Relaxed structures from a DFT study of Mg on Al's site next to Si on Al's site in AlN (P63mc)

They can include metastable forms and reference structures, such as a clean host or a free molecule. Learned potentials proposed many of the starting structures, and made any amorphous part.

A periodic cell (Al148MgN150Si), relaxed in DD-r2SCAN (23.6% exact exchange):
300
Lattice="15.468 0 0 -7.734 13.3956 0 0 0 14.8518" pbc="T T T"
Al 0.005 1.792 0.001
Al 3.096 1.785 -0.001
Al 9.256 1.788 0.002
Al 12.385 1.775 0.006
Al -1.548 4.463 -0.001
Al 1.545 4.467 0
Al 4.636 4.47 0.001
Al 10.831 4.468 0.005
Al -3.097 7.138 0.003
Al 3.094 7.136 0.002
Al 9.282 7.143 0
Al 1.574 9.82 0.003
Al 4.629 9.816 0.004
Al 7.735 9.824 0.002
Al -6.197 12.504 0.001
Si 3.107 12.485 0
Al 6.196 12.521 0.01
N 3.103 12.5 1.78
N -0.002 1.787 1.891
N 3.091 1.787 1.891
N 6.185 1.791 1.893
N 9.285 1.785 1.89
N 12.374 1.781 1.889
N -1.548 4.463 1.89
N 1.545 4.467 1.891
N 4.638 4.469 1.893
N 7.735 4.464 1.888
N 10.83 4.465 1.895
N -3.095 7.14 1.894
N 0 7.146 1.89
N 3.094 7.144 1.893
N 6.186 7.147 1.889
N 9.28 7.144 1.891
N -4.643 9.823 1.891
N -1.55 9.819 1.895
N 1.553 9.824 1.89
N 4.639 9.827 1.888
N 7.732 9.825 1.892
N -6.194 12.504 1.892
N -3.1 12.502 1.893
N 6.186 12.505 1.892
N 0.003 12.502 2.017
Al 1.548 0.894 2.476
Al 4.643 0.891 2.472
Al 7.727 0.887 2.486
Al 10.823 0.903 2.464
Al 13.926 0.897 2.481
Al 0 3.574 2.477
Al 3.093 3.572 2.475
Al 6.185 3.571 2.474
Al 9.28 3.572 2.475
Al 12.374 3.574 2.477
Al 7.734 6.25 2.473
Al -1.547 6.253 2.474
Al 1.545 6.252 2.476
Al 4.64 6.251 2.477
Al 10.827 6.251 2.478
Al -3.094 8.93 2.475
Al -0.004 8.935 2.473
Al 3.092 8.926 2.479
Al 6.19 8.928 2.476
Al 9.282 8.93 2.475
Al -4.64 11.61 2.473
Al -1.545 11.612 2.483
Al 1.527 11.606 2.478
Al 4.652 11.604 2.468
Al 7.737 11.608 2.479
N 10.829 0.88 4.35
N 1.544 0.894 4.367
N 4.639 0.894 4.367
N 7.734 0.911 4.382
N 13.921 0.893 4.367
N -0.001 3.572 4.367
N 3.092 3.574 4.366
N 6.186 3.576 4.367
N 9.283 3.572 4.366
N 12.374 3.569 4.366
N -1.547 6.25 4.366
N 1.547 6.252 4.367
N 4.64 6.253 4.368
N 7.733 6.252 4.365
N 10.826 6.25 4.368
N -3.097 8.927 4.368
N 0.002 8.933 4.367
N 3.096 8.928 4.367
N 6.185 8.933 4.366
N 9.278 8.93 4.366
N -4.646 11.609 4.367
N -1.56 11.601 4.383
N 1.574 11.606 4.368
N 4.634 11.615 4.351
N 7.73 11.609 4.368
Al 3.094 1.786 4.949
Al 12.373 1.784 4.948
Al 4.64 4.466 4.95
Al 7.733 4.465 4.949
Al 0 7.146 4.95
Al -4.641 9.824 4.949
Al 4.639 9.824 4.949
Al 0 12.504 4.919
Al 6.187 12.504 4.95
Al 0.001 1.787 4.953
Al 6.185 1.79 4.953
Al 9.28 1.787 4.951
Al -1.547 4.465 4.952
Al 1.546 4.466 4.951
Al 10.827 4.465 4.951
Al -3.094 7.144 4.95
Al 3.094 7.143 4.952
Al 6.187 7.144 4.951
Al 9.28 7.144 4.951
Al -1.55 9.822 4.953
Al 1.55 9.822 4.952
Al 7.734 9.823 4.952
Al -6.188 12.503 4.951
Al -3.097 12.502 4.952
Al 3.096 12.501 4.968
N -0.002 1.786 6.844
N 3.091 1.788 6.84
N 6.186 1.788 6.845
N 9.286 1.786 6.842
N 12.374 1.785 6.838
N -1.548 4.465 6.843
N 1.545 4.466 6.842
N 4.639 4.467 6.841
N 7.735 4.466 6.841
N 10.828 4.464 6.842
N -3.094 7.143 6.841
N 0 7.144 6.841
N 3.093 7.146 6.844
N 6.187 7.146 6.843
N 9.28 7.144 6.842
N -4.642 9.823 6.84
N -1.547 9.82 6.845
N 1.548 9.823 6.843
N 4.641 9.826 6.839
N 7.732 9.824 6.843
N -6.19 12.503 6.842
N -3.097 12.503 6.844
N 0.003 12.502 6.826
N 6.185 12.502 6.84
N 3.097 12.504 6.851
Al 1.547 0.893 7.426
Al 4.638 0.894 7.423
Al 7.734 0.888 7.419
Al 10.828 0.897 7.428
Al 13.92 0.893 7.427
Al 0 3.573 7.427
Al 3.093 3.572 7.425
Al 6.187 3.573 7.425
Al 9.28 3.572 7.426
Al 12.374 3.572 7.426
Al -1.547 6.252 7.426
Al 1.546 6.252 7.426
Al 4.64 6.251 7.426
Al 7.734 6.251 7.427
Al 10.827 6.251 7.425
Al -3.095 8.93 7.424
Al 0 8.93 7.425
Al 3.093 8.931 7.428
Al 6.187 8.93 7.428
Al 9.281 8.93 7.426
Al -4.641 11.609 7.425
Al -1.544 11.612 7.418
Al 1.54 11.61 7.423
Al 4.643 11.608 7.43
Al 7.734 11.61 7.427
N 1.545 0.893 9.317
N 4.637 0.895 9.31
N 7.735 0.89 9.316
N 10.83 0.896 9.315
N 13.919 0.893 9.321
N -0.001 3.573 9.318
N 3.092 3.573 9.316
N 6.187 3.575 9.314
N 9.28 3.572 9.316
N 12.375 3.57 9.319
N -1.547 6.251 9.318
N 1.546 6.252 9.318
N 4.64 6.252 9.317
N 7.733 6.251 9.319
N 10.827 6.251 9.316
N -3.096 8.929 9.313
N 0.002 8.929 9.315
N 3.095 8.933 9.321
N 6.185 8.931 9.321
N 9.279 8.93 9.318
N -4.644 11.608 9.314
N -1.544 11.612 9.314
N 1.544 11.61 9.316
N 4.644 11.608 9.318
N 7.732 11.61 9.319
Al 0.001 1.787 9.901
Al 3.094 1.786 9.901
Al 6.184 1.786 9.894
Al 9.28 1.786 9.899
Al 12.373 1.786 9.905
Al -1.547 4.466 9.902
Al 1.547 4.466 9.901
Al 4.64 4.465 9.9
Al 7.733 4.464 9.903
Al 10.826 4.466 9.901
Al -3.095 7.145 9.901
Al -0.001 7.146 9.903
Al 3.093 7.144 9.901
Al 6.187 7.143 9.902
Al 9.281 7.144 9.902
Al -4.64 9.824 9.902
Al -1.548 9.823 9.895
Al 1.545 9.824 9.901
Al 4.64 9.824 9.905
Al 7.735 9.823 9.901
Al -6.186 12.503 9.901
Al -3.095 12.504 9.895
Al -0.002 12.502 9.917
Al 3.093 12.503 9.882
Al 6.188 12.502 9.903
N -0.002 1.787 11.792
N 3.09 1.788 11.791
N 6.179 1.791 11.776
N 9.295 1.785 11.789
N 12.37 1.781 11.805
N -1.549 4.464 11.795
N 1.546 4.467 11.792
N 4.638 4.468 11.79
N 7.736 4.463 11.795
N 10.829 4.465 11.791
N -3.095 7.141 11.79
N 0 7.146 11.795
N 3.094 7.145 11.791
N 6.187 7.147 11.795
N 9.28 7.144 11.793
N -4.641 9.823 11.792
N -1.548 9.814 11.777
N 1.549 9.826 11.795
N 4.64 9.832 11.806
N 7.733 9.824 11.793
N -6.193 12.503 11.792
N -3.103 12.507 11.777
N 0.007 12.499 11.819
N 3.103 12.505 11.765
N 6.182 12.502 11.802
Al 1.548 0.894 12.376
Al 4.642 0.891 12.375
Al 7.728 0.911 12.387
Al 10.824 0.877 12.356
Al 13.925 0.896 12.376
Al 0 3.574 12.376
Al 3.094 3.572 12.377
Al 6.184 3.57 12.378
Al 9.284 3.57 12.378
Al 12.371 3.573 12.376
Al 7.735 6.25 12.377
Al -1.548 6.253 12.376
Al 1.546 6.252 12.377
Al 4.639 6.25 12.377
Al 10.828 6.251 12.376
Al -3.093 8.929 12.378
Al -0.004 8.937 12.375
Al 3.091 8.927 12.378
Al 6.189 8.931 12.376
Al 9.283 8.93 12.377
Al -4.64 11.612 12.378
Al -1.565 11.599 12.387
Al 1.571 11.613 12.371
Al 4.631 11.619 12.36
Al 7.735 11.608 12.376
N 7.732 1.019 14.228
N -1.652 11.544 14.229
N 10.834 0.778 14.297
N 1.542 0.894 14.268
N 4.636 0.894 14.266
N 13.924 0.895 14.268
N -0.002 3.573 14.267
N 3.089 3.575 14.268
N 6.175 3.594 14.267
N 9.304 3.573 14.269
N 12.368 3.553 14.27
N -1.547 6.249 14.269
N 10.827 6.246 14.268
N 1.545 6.253 14.268
N 4.639 6.255 14.267
N 7.734 6.253 14.268
N -3.106 8.907 14.267
N 0.012 8.95 14.268
N 3.105 8.915 14.268
N 6.179 8.946 14.269
N 9.275 8.929 14.268
N -4.67 11.609 14.267
N 1.755 11.6 14.26
N 7.713 11.61 14.268
N 4.582 11.667 14.3
Al 6.189 1.799 14.846
Al 7.735 4.46 14.847
Al 6.186 7.146 14.85
Al 0 7.154 14.85
Al -4.641 9.823 14.848
Al -1.567 9.825 14.849
Al -3.102 12.49 14.845
Mg -0.006 12.51 14.838

A periodic cell (Al148MgN150Si), relaxed in r2SCAN:
300
Lattice="15.5355 0 0 -7.7677 13.4541 0 0 0 14.9367" pbc="T T T"
Al 0.006 1.8 0.002
Al 3.11 1.793 0
Al 9.296 1.796 0.003
Al 12.44 1.783 0.008
Al -1.555 4.482 0
Al 1.552 4.486 0.001
Al 4.656 4.49 0.002
Al 10.878 4.487 0.006
Al -3.111 7.17 0.004
Al 0 7.185 -0.001
Al 3.108 7.167 0.003
Al 6.213 7.177 -0.001
Al 9.322 7.174 0.001
Al 1.581 9.863 0.004
Al 4.649 9.858 0.005
Al 7.769 9.867 0.003
Si 3.12 12.539 0
Al -6.224 12.559 0.002
Al 6.224 12.576 0.011
N 3.116 12.555 1.79
N -0.001 1.795 1.901
N 3.105 1.795 1.901
N 6.211 1.799 1.903
N 9.325 1.793 1.9
N 12.428 1.789 1.899
N -1.555 4.483 1.9
N 1.552 4.486 1.901
N 4.658 4.488 1.903
N 7.769 4.484 1.898
N 10.877 4.484 1.904
N -3.109 7.172 1.904
N 0 7.178 1.9
N 3.107 7.175 1.903
N 6.213 7.177 1.899
N 9.321 7.175 1.901
N -4.663 9.866 1.901
N -1.557 9.862 1.904
N 1.56 9.867 1.9
N 4.659 9.869 1.898
N 7.766 9.867 1.902
N -6.221 12.558 1.902
N -3.113 12.557 1.903
N 6.214 12.56 1.902
N 0.002 12.557 2.027
Al 1.555 0.898 2.491
Al 4.663 0.895 2.487
Al 7.761 0.891 2.501
Al 10.87 0.907 2.479
Al 13.987 0.901 2.496
Al 0 3.59 2.492
Al 3.107 3.588 2.49
Al 6.212 3.586 2.489
Al 9.321 3.588 2.49
Al 12.428 3.59 2.492
Al -1.554 6.28 2.489
Al 1.552 6.279 2.491
Al 4.66 6.278 2.492
Al 7.768 6.277 2.488
Al 10.874 6.279 2.493
Al -3.107 8.969 2.49
Al -0.004 8.974 2.488
Al 3.105 8.965 2.494
Al 6.217 8.967 2.491
Al 9.323 8.969 2.49
Al -4.66 11.661 2.488
Al -1.552 11.663 2.499
Al 1.533 11.656 2.493
Al 4.673 11.654 2.483
Al 7.771 11.659 2.494
N 1.551 0.897 4.391
N 4.66 0.897 4.392
N 7.768 0.914 4.406
N 10.876 0.884 4.374
N 13.982 0.897 4.391
N -0.001 3.588 4.391
N 3.105 3.589 4.39
N 6.213 3.592 4.391
N 9.324 3.588 4.39
N 12.428 3.585 4.39
N -1.553 6.277 4.39
N 1.553 6.279 4.391
N 4.661 6.28 4.392
N 7.767 6.279 4.389
N 10.874 6.278 4.392
N -3.11 8.966 4.392
N 0.002 8.972 4.391
N 3.11 8.967 4.391
N 6.212 8.971 4.39
N 9.319 8.969 4.39
N -4.666 11.66 4.391
N -1.567 11.652 4.407
N 1.58 11.657 4.392
N 4.655 11.666 4.375
N 7.764 11.66 4.392
Al 0 12.558 4.948
Al 0.001 1.795 4.982
Al 3.108 1.794 4.978
Al 6.212 1.798 4.983
Al 9.32 1.795 4.98
Al 12.427 1.792 4.977
Al -1.554 4.485 4.981
Al 1.553 4.485 4.98
Al 4.66 4.485 4.979
Al 7.767 4.484 4.979
Al 10.874 4.485 4.981
Al -3.108 7.175 4.98
Al 0 7.177 4.979
Al 3.107 7.174 4.982
Al 6.214 7.175 4.981
Al 9.32 7.175 4.98
Al -4.661 9.866 4.979
Al -1.557 9.865 4.983
Al 1.557 9.865 4.982
Al 4.659 9.866 4.978
Al 7.768 9.866 4.981
Al -6.215 12.558 4.98
Al -3.111 12.556 4.982
Al 3.109 12.555 4.997
Al 6.214 12.558 4.979
N -0.002 1.794 6.882
N 3.104 1.795 6.878
N 6.213 1.796 6.883
N 9.326 1.794 6.88
N 12.428 1.793 6.876
N -1.555 4.484 6.881
N 1.552 4.485 6.88
N 4.659 4.486 6.879
N 7.768 4.485 6.879
N 10.875 4.484 6.881
N -3.108 7.174 6.88
N 0 7.175 6.879
N 3.107 7.177 6.882
N 6.214 7.177 6.881
N 9.32 7.175 6.88
N -4.663 9.866 6.878
N -1.554 9.863 6.883
N 1.555 9.866 6.881
N 4.661 9.869 6.877
N 7.766 9.867 6.882
N -6.217 12.558 6.88
N -3.111 12.558 6.882
N 0.003 12.556 6.864
N 3.111 12.558 6.889
N 6.212 12.557 6.878
Al 1.554 0.897 7.469
Al 4.658 0.898 7.467
Al 7.768 0.892 7.463
Al 10.875 0.9 7.471
Al 13.981 0.897 7.47
Al 0 3.589 7.47
Al 3.107 3.588 7.469
Al 6.214 3.589 7.469
Al 9.321 3.588 7.469
Al 12.428 3.588 7.47
Al -1.554 6.279 7.469
Al 1.552 6.279 7.47
Al 4.66 6.278 7.47
Al 7.768 6.278 7.47
Al 10.874 6.279 7.469
Al -3.109 8.969 7.468
Al 0 8.969 7.469
Al 3.107 8.97 7.471
Al 6.214 8.969 7.471
Al 9.322 8.969 7.47
Al -4.662 11.66 7.468
Al -1.551 11.663 7.462
Al 1.547 11.661 7.466
Al 4.663 11.659 7.473
Al 7.768 11.66 7.47
N 1.552 0.897 9.369
N 4.657 0.899 9.363
N 7.769 0.894 9.369
N 10.877 0.9 9.367
N 13.98 0.896 9.373
N -0.001 3.588 9.371
N 3.106 3.589 9.368
N 6.214 3.591 9.367
N 9.321 3.588 9.369
N 12.429 3.586 9.372
N -1.554 6.278 9.37
N 1.553 6.279 9.37
N 4.66 6.28 9.37
N 7.767 6.278 9.371
N 10.874 6.278 9.368
N -3.11 8.968 9.366
N 0.002 8.968 9.367
N 3.109 8.972 9.373
N 6.212 8.97 9.373
N 9.32 8.969 9.37
N -4.664 11.659 9.366
N -1.551 11.663 9.366
N 1.55 11.661 9.368
N 4.664 11.658 9.37
N 7.765 11.661 9.371
Al 3.106 12.558 9.939
Al 0.001 1.795 9.958
Al 3.108 1.794 9.959
Al 6.211 1.794 9.952
Al 9.321 1.794 9.956
Al 12.427 1.794 9.962
Al -1.554 4.486 9.96
Al 1.554 4.485 9.959
Al 4.66 4.484 9.958
Al 7.767 4.483 9.96
Al 10.874 4.485 9.958
Al -3.108 7.176 9.958
Al -0.001 7.177 9.96
Al 3.107 7.175 9.958
Al 6.214 7.174 9.96
Al 9.321 7.175 9.959
Al -4.66 9.867 9.959
Al -1.555 9.866 9.953
Al 1.551 9.867 9.958
Al 4.66 9.867 9.963
Al 7.769 9.866 9.959
Al -6.213 12.557 9.958
Al -3.109 12.559 9.953
Al -0.002 12.557 9.975
Al 6.215 12.557 9.96
N 6.206 1.799 11.843
N -1.555 9.857 11.843
N -3.116 12.562 11.844
N 3.116 12.56 11.831
N -0.002 1.795 11.859
N 3.104 1.796 11.858
N 9.336 1.793 11.855
N 12.424 1.789 11.871
N -1.556 4.483 11.861
N 1.552 4.486 11.859
N 4.658 4.487 11.857
N 7.769 4.482 11.862
N 10.876 4.485 11.857
N -3.108 7.173 11.856
N 0 7.177 11.861
N 3.107 7.176 11.858
N 6.214 7.178 11.862
N 9.321 7.175 11.859
N -4.661 9.866 11.859
N 1.556 9.869 11.861
N 4.66 9.875 11.872
N 7.767 9.867 11.86
N -6.22 12.558 11.858
N 0.007 12.553 11.886
N 6.21 12.556 11.868
Al 1.555 0.897 12.448
Al 4.662 0.895 12.447
Al 10.872 0.881 12.427
Al 13.986 0.899 12.447
Al 0 3.589 12.447
Al 3.107 3.588 12.448
Al 9.325 3.585 12.45
Al 12.425 3.588 12.447
Al -1.555 6.281 12.448
Al 1.552 6.28 12.448
Al 4.66 6.277 12.448
Al 7.768 6.277 12.449
Al 10.875 6.278 12.448
Al -3.106 8.968 12.45
Al -0.004 8.976 12.446
Al 3.105 8.965 12.449
Al 6.216 8.97 12.448
Al 9.323 8.969 12.449
Al -4.661 11.662 12.45
Al 1.578 11.663 12.442
Al 4.651 11.67 12.431
Al 7.769 11.659 12.447
Al 7.762 0.915 12.459
Al 6.211 3.586 12.45
Al -1.572 11.65 12.459
N 1.549 0.898 14.348
N 4.657 0.898 14.347
N 13.985 0.899 14.349
N 7.765 1.024 14.308
N -0.002 3.589 14.347
N 3.103 3.59 14.349
N 6.202 3.609 14.348
N 9.344 3.589 14.35
N 12.422 3.569 14.35
N -1.553 6.277 14.349
N 1.552 6.28 14.349
N 4.66 6.282 14.348
N 7.768 6.28 14.349
N 10.874 6.273 14.349
N -3.12 8.946 14.348
N 0.011 8.989 14.349
N 3.119 8.953 14.348
N 6.206 8.985 14.349
N 9.315 8.968 14.349
N -1.659 11.595 14.309
N -4.691 11.66 14.348
N 1.761 11.65 14.341
N 7.747 11.661 14.349
N 10.881 0.782 14.377
N 4.603 11.718 14.381
Al 6.216 1.807 14.931
Al 7.769 4.479 14.932
Al -4.661 9.866 14.934
Al -1.573 9.868 14.935
Al -3.115 12.544 14.931
Mg -0.007 12.565 14.924

A periodic cell (Al148MgN150Si, charge +1, net moment 1 μB), relaxed in HSEsol:
300
Lattice="15.4668 0 0 -7.7334 13.3947 0 0 0 14.8366" pbc="T T T"
Al 9.273 1.8 0
Al 12.391 1.778 0.004
Al 10.834 4.471 0.002
Al -3.098 7.133 -0.001
Al 4.633 9.813 0.001
Al 7.735 9.823 0
Al 6.201 12.521 0.006
N 3.108 12.502 1.778
N -0.002 1.788 1.888
N 3.088 1.789 1.889
N 6.175 1.798 1.89
N 9.291 1.791 1.888
N 12.375 1.782 1.886
N -1.547 4.463 1.887
N 1.544 4.466 1.888
N 4.634 4.47 1.89
N 7.735 4.463 1.887
N 10.832 4.466 1.891
N -3.095 7.137 1.89
N 0 7.144 1.887
N 3.093 7.141 1.889
N 6.185 7.146 1.886
N 9.28 7.143 1.889
N -4.642 9.822 1.889
N -1.552 9.809 1.892
N 1.554 9.815 1.883
N 4.638 9.827 1.885
N 7.731 9.825 1.889
N -6.197 12.505 1.889
N -3.11 12.505 1.891
N 6.187 12.506 1.888
N -0.002 12.505 2.083
Al 1.545 0.896 2.473
Al 4.631 0.897 2.472
Al 10.833 0.909 2.465
Al 13.928 0.898 2.478
Al 7.726 0.967 2.479
Al 0 3.574 2.473
Al 3.09 3.574 2.471
Al 6.179 3.586 2.471
Al 9.285 3.587 2.473
Al 12.376 3.576 2.473
Al -1.547 6.249 2.471
Al 1.545 6.249 2.472
Al 4.64 6.251 2.473
Al 7.733 6.252 2.469
Al 10.826 6.251 2.475
Al -3.104 8.918 2.473
Al -0.004 8.923 2.471
Al 3.1 8.915 2.475
Al 6.191 8.927 2.472
Al 9.279 8.928 2.471
Al -4.656 11.607 2.471
Al -1.614 11.573 2.477
Al 1.596 11.57 2.468
Al 4.666 11.601 2.466
Al 7.736 11.607 2.476
N 10.828 0.88 4.346
N 1.559 11.615 4.346
N 4.629 11.615 4.346
N 1.544 0.893 4.362
N 4.638 0.894 4.363
N 7.733 0.896 4.363
N 13.919 0.893 4.362
N -0.001 3.572 4.362
N 3.092 3.573 4.362
N 6.186 3.574 4.362
N 9.281 3.569 4.361
N 12.372 3.569 4.361
N 10.825 6.25 4.364
N -1.547 6.25 4.361
N 1.547 6.252 4.362
N 4.64 6.253 4.363
N 7.732 6.251 4.36
N -3.095 8.929 4.363
N 0.002 8.932 4.36
N 3.093 8.931 4.36
N 6.184 8.933 4.36
N 9.278 8.93 4.361
N -4.643 11.609 4.362
N -1.547 11.608 4.364
N 7.729 11.609 4.363
Al 0.001 1.788 4.948
Al 3.089 1.789 4.945
Al 6.176 1.793 4.95
Al 9.287 1.789 4.947
Al 12.376 1.786 4.945
Al -1.547 4.465 4.946
Al 1.546 4.466 4.945
Al 4.638 4.467 4.945
Al 7.733 4.467 4.946
Al 10.828 4.466 4.947
Al -3.094 7.142 4.946
Al 0 7.141 4.945
Al 3.093 7.141 4.947
Al 6.187 7.144 4.946
Al 9.279 7.144 4.945
Al -4.643 9.822 4.946
Al -1.548 9.813 4.949
Al 1.547 9.814 4.947
Al 4.64 9.822 4.945
Al 7.733 9.822 4.947
Al -6.19 12.503 4.947
Al -3.104 12.507 4.948
Al -0.001 12.504 4.942
Al 6.187 12.504 4.946
Al 3.101 12.507 4.965
N -0.002 1.786 6.837
N 3.093 1.786 6.834
N 6.19 1.784 6.837
N 9.28 1.782 6.834
N 12.371 1.784 6.833
N -1.548 4.464 6.835
N 1.546 4.466 6.835
N 4.64 4.465 6.835
N 7.734 4.464 6.834
N 10.826 4.463 6.836
N -3.093 7.144 6.835
N 0 7.146 6.834
N 3.093 7.147 6.836
N 6.187 7.145 6.835
N 9.279 7.144 6.835
N -4.641 9.823 6.834
N -1.546 9.826 6.837
N 1.547 9.829 6.834
N 4.639 9.826 6.833
N 7.732 9.823 6.836
N -6.188 12.502 6.836
N -3.091 12.5 6.836
N 0.003 12.501 6.829
N 3.091 12.501 6.844
N 6.183 12.501 6.834
Al 1.547 0.893 7.418
Al 4.638 0.894 7.418
Al 7.734 0.89 7.426
Al 10.827 0.897 7.423
Al 13.92 0.893 7.419
Al 0 3.573 7.418
Al 3.093 3.573 7.417
Al 6.187 3.574 7.418
Al 9.279 3.573 7.419
Al 12.374 3.572 7.419
Al -1.547 6.251 7.418
Al 1.546 6.251 7.418
Al 4.64 6.251 7.417
Al 7.733 6.251 7.418
Al 10.826 6.251 7.417
Al -3.096 8.929 7.417
Al 0 8.929 7.419
Al 3.095 8.931 7.42
Al 6.187 8.929 7.419
Al 9.28 8.929 7.418
Al -4.642 11.607 7.418
Al -1.545 11.61 7.425
Al 1.541 11.609 7.43
Al 4.644 11.606 7.423
Al 7.733 11.608 7.418
N 1.546 0.893 9.308
N 4.64 0.893 9.306
N 7.736 0.887 9.321
N 10.827 0.895 9.311
N 13.918 0.892 9.312
N -0.001 3.572 9.308
N 3.093 3.572 9.307
N 6.187 3.572 9.307
N 9.28 3.569 9.31
N 12.374 3.569 9.31
N 7.733 6.25 9.309
N -1.546 6.251 9.308
N 1.546 6.252 9.308
N 4.64 6.252 9.307
N 10.826 6.25 9.306
N -3.094 8.93 9.306
N 0.002 8.931 9.309
N 3.094 8.933 9.312
N 6.185 8.931 9.311
N 9.28 8.93 9.308
N -4.64 11.608 9.307
N -1.541 11.612 9.318
N 1.542 11.61 9.321
N 4.642 11.607 9.311
N 7.732 11.609 9.309
Al 0.002 1.788 9.888
Al 3.093 1.787 9.89
Al 6.183 1.788 9.89
Al 9.281 1.787 9.894
Al 12.374 1.787 9.894
Al -1.546 4.466 9.89
Al 1.547 4.465 9.889
Al 4.639 4.465 9.888
Al 7.733 4.465 9.891
Al 10.827 4.466 9.888
Al -3.094 7.143 9.888
Al 0 7.143 9.891
Al 3.094 7.142 9.887
Al 6.187 7.143 9.89
Al 9.28 7.143 9.889
Al -4.64 9.822 9.89
Al -1.548 9.82 9.89
Al 1.546 9.82 9.894
Al 4.641 9.822 9.894
Al 7.735 9.822 9.889
Al -6.186 12.502 9.889
Al -3.096 12.503 9.891
Al -0.002 12.501 9.923
Al 3.096 12.502 9.875
Al 6.189 12.502 9.891
N -0.001 1.787 11.779
N 3.092 1.787 11.78
N 6.181 1.79 11.776
N 9.294 1.784 11.789
N 12.37 1.781 11.794
N -1.548 4.463 11.782
N 1.546 4.466 11.779
N 4.638 4.467 11.777
N 7.736 4.462 11.784
N 10.829 4.465 11.778
N -3.094 7.14 11.777
N 0 7.145 11.783
N 3.094 7.143 11.778
N 6.187 7.146 11.782
N 9.28 7.143 11.78
N -4.641 9.822 11.781
N -1.548 9.814 11.776
N 1.551 9.823 11.79
N 4.64 9.831 11.794
N 7.733 9.823 11.78
N -6.191 12.503 11.779
N -3.1 12.504 11.778
N 0.008 12.497 11.839
N 3.104 12.504 11.762
N 6.184 12.501 11.79
Al 10.829 0.879 12.344
Al 4.637 11.616 12.345
Al 1.547 0.894 12.36
Al 4.637 0.894 12.364
Al 7.729 0.918 12.376
Al 13.927 0.896 12.36
Al 0.001 3.573 12.36
Al 3.093 3.573 12.361
Al 6.183 3.576 12.364
Al 9.285 3.576 12.363
Al 12.372 3.574 12.36
Al 1.547 6.25 12.36
Al 4.64 6.249 12.36
Al -1.548 6.251 12.36
Al 7.735 6.251 12.362
Al 10.827 6.251 12.36
Al -3.097 8.924 12.363
Al -0.003 8.93 12.362
Al 3.097 8.92 12.361
Al 6.191 8.93 12.36
Al 9.281 8.928 12.361
Al -4.646 11.608 12.364
Al -1.571 11.594 12.375
Al 1.581 11.604 12.354
Al 7.735 11.607 12.359
N 7.733 1.02 14.242
N -1.652 11.542 14.244
N 10.835 0.778 14.286
N 1.542 0.894 14.252
N 4.635 0.894 14.256
N 13.924 0.895 14.252
N -0.002 3.573 14.251
N 3.09 3.575 14.253
N 6.175 3.595 14.253
N 9.304 3.575 14.255
N 12.367 3.553 14.254
N -1.547 6.249 14.253
N 10.826 6.246 14.251
N 1.546 6.252 14.252
N 4.641 6.255 14.25
N 7.734 6.253 14.253
N -3.108 8.905 14.253
N 0.011 8.948 14.257
N 3.109 8.912 14.251
N 6.18 8.945 14.253
N 9.274 8.928 14.253
N -4.671 11.607 14.253
N 1.755 11.597 14.265
N 7.713 11.608 14.252
N 4.583 11.666 14.285
Mg 0.006 12.502 14.715
Al 0.006 1.793 14.835
Al 3.09 1.788 14.833
Al 6.175 1.811 14.829
Al -1.547 4.462 14.833
Al 1.544 4.466 14.834
Al 4.633 4.473 14.834
Al 7.735 4.464 14.829
Al 0.001 7.146 14.832
Al 3.096 7.131 14.835
Al 6.186 7.146 14.831
Al 9.281 7.143 14.834
Al -4.644 9.82 14.831
Al -1.57 9.803 14.832
Al 1.579 9.802 14.832
Al -6.201 12.504 14.834
Al -3.12 12.495 14.829
Si 3.121 12.488 14.833
